Relaxed structures: Fm-3m Au(100) on Fm-3m CaS(100)

2 cells of Au(100) on 1 of CaS(100), with [010] along [011]; the film is strained by −2.2% and −2.2% in the plane and +3.5% along its normal. The learned potential PET-MAD placed the film on the substrate, for up to three pairs of terminations. DFT then relaxed up to 6 Å on each side of the interface, with the rest of the substrate held and the rest of the film rigid, and the same atoms of each slab alone.

The interface (Au12Ca7S7), relaxed in r2SCAN+rVV10:
26
Lattice="4.0193 0 0 0 4.0193 0 0 0 44.8" pbc="T T F"
S 2.013 2.008 7.157
Ca 0.003 4.017 7.239
Ca 2.012 2.009 9.998
S 0.001 4.019 10.032
Ca 0 0 12.855
S 2.01 2.01 12.855
S 0 0 15.697
Ca 2.01 2.01 15.697
Ca 0 0 18.539
S 2.01 2.01 18.539
S 0.001 0.001 21.367
Ca 2.011 2.011 21.367
S 2.007 2.008 24.185
Ca 4.004 4.012 24.19
Au 2.255 2.145 26.859
Au 0.245 0.135 27.112
Au 2.248 0.133 29.13
Au 0.234 2.144 29.13
Au 2.24 2.142 31.246
Au 0.234 0.135 31.29
Au 2.243 0.135 33.399
Au 0.233 2.144 33.399
Au 0.229 0.13 35.541
Au 2.239 2.139 35.541
Au 2.24 0.13 37.672
Au 0.23 2.14 37.672

The strained slab of Fm-3m Au(100) alone (Au12), relaxed in r2SCAN+rVV10:
12
Lattice="4.0193 0 0 0 4.0193 0 0 0 24" pbc="T T F"
Au 0.241 0.14 6.697
Au 2.251 2.15 6.698
Au 2.249 0.141 8.798
Au 0.24 2.151 8.799
Au 0.24 0.141 10.938
Au 2.25 2.151 10.938
Au 2.253 0.142 13.061
Au 0.243 2.152 13.061
Au 0.24 0.137 15.203
Au 2.249 2.147 15.203
Au 2.25 0.138 17.334
Au 0.241 2.147 17.334
